Relaxed crystal structures

KCaAs (P4/nmm), relaxed in r2SCAN+rVV10:
{"group": "P4/nmm", "origin": 2, "cell": {"a": 5.075, "c": 7.632}, "sites": [["K", "2c", 0.25, 0.25, 0.3754], ["Ca", "2a", 0.75, 0.25, 0], ["As", "2c", 0.25, 0.25, 0.806]]}
